Relaxed surfaces of ZrAl3Sc12 (P-6m2)

Miller indices refer to the conventional cell with roughly a = 6.4 Å, c = 10.2 Å. A slab's termination, or an adsorbate's site, needn't be the most stable one. Unless it was free, the lattice is the bulk crystal's, which may come from another functional.

A (10-11) slab with N added as an adsorbate (Al12NSc48Zr4, net moment 1.5 μB), relaxed in RPBE with the first 32 atoms held:
65
Lattice="12.1915 0 0 3.4051 12.4268 0 0 0 22.8132" pbc="T T F"
Sc 10.792 3.721 6.261
Sc 12.495 9.935 6.261
Sc 3.579 0.695 6.369
Sc 4.426 3.785 6.37
Sc 5.281 6.909 6.369
Sc 6.128 9.999 6.37
Al 9.743 0.672 6.499
Al 11.445 6.885 6.499
Sc 2.163 6.089 6.563
Sc 3.865 12.302 6.563
Sc 7.698 2.916 6.743
Sc 8.541 5.993 6.743
Sc 9.401 9.129 6.743
Sc 10.243 12.206 6.743
Al 1.514 2.921 6.854
Al 3.216 9.134 6.854
Zr 5.381 1.862 8.712
Sc 11.477 1.919 8.684
Sc 12.302 4.925 8.686
Sc 6.238 4.968 8.723
Zr 7.084 8.076 8.712
Sc 13.18 8.132 8.684
Sc 14.004 11.139 8.686
Sc 7.941 11.181 8.723
Sc 8.436 1.028 9.071
Al 9.338 4.121 9.088
Sc 10.138 7.242 9.071
Al 11.041 10.335 9.088
Sc 2.327 1.068 9.152
Sc 3.161 4.107 9.151
Sc 4.029 7.281 9.152
Sc 4.863 10.32 9.151
Al 1.015 3.062 11.225
Sc 1.877 6.185 11.195
Al 2.695 9.282 11.208
Sc 3.568 12.362 11.196
Sc 7.161 3.088 11.259
Sc 7.99 6.127 11.257
Sc 8.843 9.298 11.252
Sc 9.67 12.342 11.25
Sc 4.028 2.241 11.571
Sc 10.19 2.276 11.614
Sc 11.006 5.278 11.61
Sc 5.695 8.453 11.562
Sc 11.866 8.496 11.604
Sc 12.694 11.498 11.601
Al 4.84 5.362 11.662
Al 6.54 11.561 11.672
Sc 1.792 1.162 13.535
Sc 2.655 4.304 13.541
Sc 3.524 7.464 13.577
Sc 4.33 10.417 13.572
Zr 10.52 10.466 13.635
Sc 8.06 1.124 13.706
Zr 8.855 4.26 13.651
Sc 9.774 7.348 13.709
Al 11.081 0.293 13.784
Al 12.787 6.523 13.782
N 5.431 8.526 13.84
Sc 4.902 0.287 14.029
Sc 5.778 3.479 14.024
Sc 6.49 6.639 13.998
Sc 7.298 9.613 13.994
Sc 11.823 3.442 14.056
Sc 13.451 9.678 14.074

A (10-11) slab with N added as an adsorbate (Al12NSc48Zr4, net moment 0.1 μB), relaxed in RPBE with the first 32 atoms held:
65
Lattice="12.1915 0 0 3.4051 12.4268 0 0 0 22.8132" pbc="T T F"
Sc 4.889 0.293 6.336
Sc 11.798 3.448 6.29
Sc 5.766 3.462 6.332
Sc 6.592 6.506 6.336
Sc 7.468 9.675 6.332
Sc 13.501 9.662 6.29
Al 11.052 0.31 6.538
Al 12.754 6.523 6.538
Sc 8.027 1.138 6.674
Zr 8.802 4.271 6.733
Sc 9.73 7.351 6.674
Zr 10.505 10.484 6.733
Sc 1.77 1.18 6.785
Sc 2.628 4.294 6.791
Sc 3.473 7.394 6.785
Sc 4.33 10.507 6.791
Sc 10.175 2.258 8.734
Sc 11.007 5.298 8.733
Al 4.83 5.357 8.705
Sc 11.878 8.472 8.734
Sc 12.71 11.511 8.733
Al 6.532 11.57 8.705
Sc 3.993 2.246 8.759
Sc 5.695 8.459 8.759
Al 0.988 3.068 9.146
Sc 1.866 6.167 9.095
Al 2.691 9.282 9.146
Sc 3.569 12.38 9.095
Sc 7.084 3.079 9.152
Sc 7.929 6.163 9.151
Sc 8.786 9.292 9.152
Sc 9.632 12.376 9.151
Sc 3.172 4.153 11.141
Sc 4.024 7.231 11.139
Sc 2.355 1.033 11.194
Sc 8.367 1.024 11.225
Sc 10.077 7.276 11.225
Sc 4.911 10.332 11.193
Al 9.342 4.119 11.292
Al 11.058 10.327 11.274
Sc 7.975 11.174 11.648
Zr 5.334 1.941 11.745
Sc 11.452 1.903 11.655
Sc 6.254 4.963 11.661
Sc 12.28 4.951 11.663
Zr 7.004 8.034 11.742
Sc 13.169 8.115 11.659
Sc 14.007 11.153 11.651
Al 1.535 2.898 13.442
Al 3.259 9.143 13.44
Sc 7.701 2.892 13.639
Sc 8.55 6.007 13.639
Sc 9.358 9.224 13.654
Sc 10.16 12.144 13.656
Al 9.727 0.649 13.817
Sc 2.139 6.097 13.789
Al 11.424 6.914 13.818
Sc 3.883 12.293 13.76
N 8.227 11.104 13.91
Sc 3.707 0.539 14.032
Sc 4.386 3.794 13.998
Sc 5.248 6.924 13.995
Sc 6.318 10.069 14.031
Sc 10.799 3.713 14.076
Sc 12.536 9.923 14.083
